Relaxed point defects in Na2HfGeO5 (P212121)

Each is one defect in a periodic cell, named by the atoms that it adds and removes. Nearby atoms may have rearranged, and its site needn't be the most stable one. Unless it was free, the lattice is the bulk crystal's, which may come from another functional.

F in place of one O atom (FGe8Hf8Na16O39, charge -1), loosely relaxed in r2SCAN+rVV10:
72
Lattice="0 6.9449 -5.5066 0 6.9449 5.5066 12.1837 0 0" pbc="T T T"
F 2.704 7.064 -3.9
O 11.033 6.259 -3.603
O 7.772 8.253 -3.645
O 5.3 7.345 -3.243
O 8.212 5.743 -2.988
Na 3.95 9.125 -2.966
Na 7.026 3.672 -2.782
Hf 9.892 4.657 -2.683
Na 9.907 8.359 -2.696
O 2.121 4.747 -2.563
Hf 4.137 5.752 -2.606
O 11.642 3.459 -2.5
Na 0.904 6.704 -2.535
Ge 6.975 7.009 -2.547
O 11.512 10.353 -2.537
O 1.764 8.949 -1.914
O 4.817 11.069 -1.774
O 5.956 5.553 -1.712
O 8.802 10.269 -1.559
O 8.927 3.29 -1.528
O 3.26 6.776 -1.162
O 7.33 7.721 -0.917
O 10.356 12.424 -0.874
O 10.402 5.485 -0.827
Ge 4.839 3.668 -0.467
Hf 2.23 1.184 -0.2
O 10.197 8.237 -0.159
O 10.197 1.238 -0.128
Na 11.195 3.298 -0.14
Na 7.985 5.266 -0.136
O 0.592 6.919 -0.137
Na 11.308 10.264 -0.147
Ge 5.011 10.608 -0.072
Na 5.273 0.305 0.02
O 6.549 3.231 0.045
Na 2.13 4.979 0.021
Hf 2.291 8.136 -0.05
Hf 8.288 2.176 0.089
Na 5.289 7.002 0.124
Hf 8.353 9.212 0.071
Na 2.164 11.927 0.075
Na 8.2 12.35 0.127
O 3.919 2.16 0.157
Ge 11.044 6.738 0.206
O 4.128 9.102 0.209
Ge 11.08 13.636 0.176
O 6.71 10.485 0.353
O 1.117 2.698 0.831
O 1.291 9.827 0.845
O 4.395 4.735 0.97
O 4.339 11.774 1.069
O 9.29 3.556 1.202
O 9.432 10.543 1.205
O 2.805 7.079 1.571
O 10.866 6.312 1.927
O 7.859 8.373 1.919
O 7.976 5.581 2.433
Ge 1.02 3.201 2.539
Na 6.851 3.495 2.516
O 5.441 6.984 2.566
Na 3.982 8.805 2.636
Ge 1.155 10.269 2.574
O 1.953 4.689 2.74
Hf 3.806 5.685 2.66
Hf 9.799 4.623 2.794
Na 0.813 6.691 2.829
Na 10.064 8.494 2.835
Ge 7.18 7.082 2.888
O 1.782 8.92 3.536
O 3.254 6.661 4.372
O 7.41 7.412 4.614
O 0.611 6.801 5.251

F in place of one O atom (FGe8Hf8Na16O39, atomic moments summing to 0.7 μB), loosely relaxed in r2SCAN+rVV10:
72
Lattice="0 6.9449 -5.5066 0 6.9449 5.5066 12.1837 0 0" pbc="T T T"
Ge 11.082 6.741 -5.318
F 2.622 7.032 -3.942
O 10.915 6.327 -3.591
O 7.927 8.34 -3.597
O 5.457 7.021 -3.042
O 8.034 5.637 -2.842
Hf 3.893 5.667 -2.781
Hf 9.867 4.669 -2.683
Na 10.089 8.479 -2.681
Na 4.02 8.902 -2.714
O 11.584 3.448 -2.588
O 2.003 4.771 -2.619
Na 0.81 6.736 -2.564
Ge 7.164 7.147 -2.573
O 11.579 10.376 -2.469
O 4.931 4.232 -1.966
O 1.781 8.933 -1.964
O 4.83 11.05 -1.89
O 8.928 3.291 -1.554
O 8.871 10.236 -1.562
O 3.291 6.789 -1.248
O 10.411 5.524 -0.861
O 7.292 7.6 -0.853
O 10.393 12.439 -0.831
Hf 2.227 1.227 -0.194
O 10.238 1.296 -0.16
Na 11.277 3.347 -0.178
Ge 5.024 3.441 -0.205
O 0.605 6.919 -0.194
Ge 4.977 10.652 -0.164
Na 2.076 11.915 -0.174
Hf 2.295 8.131 -0.1
O 10.185 8.24 -0.098
Na 11.291 10.276 -0.108
Na 2.149 4.982 -0.031
Na 5.218 0.21 0.064
Hf 8.387 2.291 0.098
Na 8.174 5.408 0.061
Na 5.225 7.027 0.133
O 4.116 9.137 0.135
Hf 8.353 9.236 0.077
Na 8.18 12.375 0.072
Ge 11.074 6.747 0.204
O 6.768 3.529 0.331
O 6.679 10.495 0.257
O 3.892 2.102 0.508
O 1.112 2.793 0.798
O 4.359 4.799 0.821
O 1.273 9.807 0.8
O 4.23 11.92 0.802
O 9.434 3.639 1.197
O 9.344 10.606 1.19
O 2.837 7.092 1.51
O 10.933 6.311 1.924
O 7.853 8.385 1.905
Ge 1.069 3.231 2.524
O 5.49 6.939 2.538
Ge 1.105 10.25 2.514
Na 6.935 3.644 2.634
Hf 3.828 5.697 2.609
O 8.082 5.657 2.624
Na 4.057 8.847 2.622
Na 6.981 10.528 2.662
O 1.984 4.72 2.801
Hf 9.891 4.652 2.841
Na 0.874 6.741 2.829
Na 10.073 8.472 2.813
Ge 7.194 7.144 2.953
O 1.809 9.005 3.546
O 3.248 6.779 4.275
O 7.368 7.566 4.674
O 0.617 6.855 5.288
